Relaxed crystal structures

HoAsO4 (I41/amd), relaxed in r2SCAN:
{"group": "I4_1/amd", "origin": 2, "cell": {"a": 7.027, "c": 6.264}, "sites": [["Ho", "4a", 0, 0.75, 0.125], ["As", "4b", 0, 0.25, 0.375], ["O", "16h", 0, 0.068, 0.1995]]}

Ti4SnO10 (Cmmm), relaxed in r2SCAN:
{"group": "Cmmm", "cell": {"a": 6.555, "b": 6.549, "c": 15.015}, "sites": [["Ti", "2a", 0, 0, 0], ["Sn", "4l", 0, 0.5, 0.104], ["Ti", "4k", 0, 0, 0.2043], ["Ti", "4l", 0, 0.5, 0.306], ["Ti", "4k", 0, 0, 0.4013], ["Ti", "2c", 0.5, 0, 0.5], ["O", "4h", 0.195, 0, 0.5], ["O", "4i", 0, 0.297, 0], ["O", "8n", 0, 0.2998, 0.2087], ["O", "8n", 0, 0.3052, 0.4023], ["O", "8o", 0.1876, 0, 0.1024], ["O", "8o", 0.1949, 0, 0.3038]]}
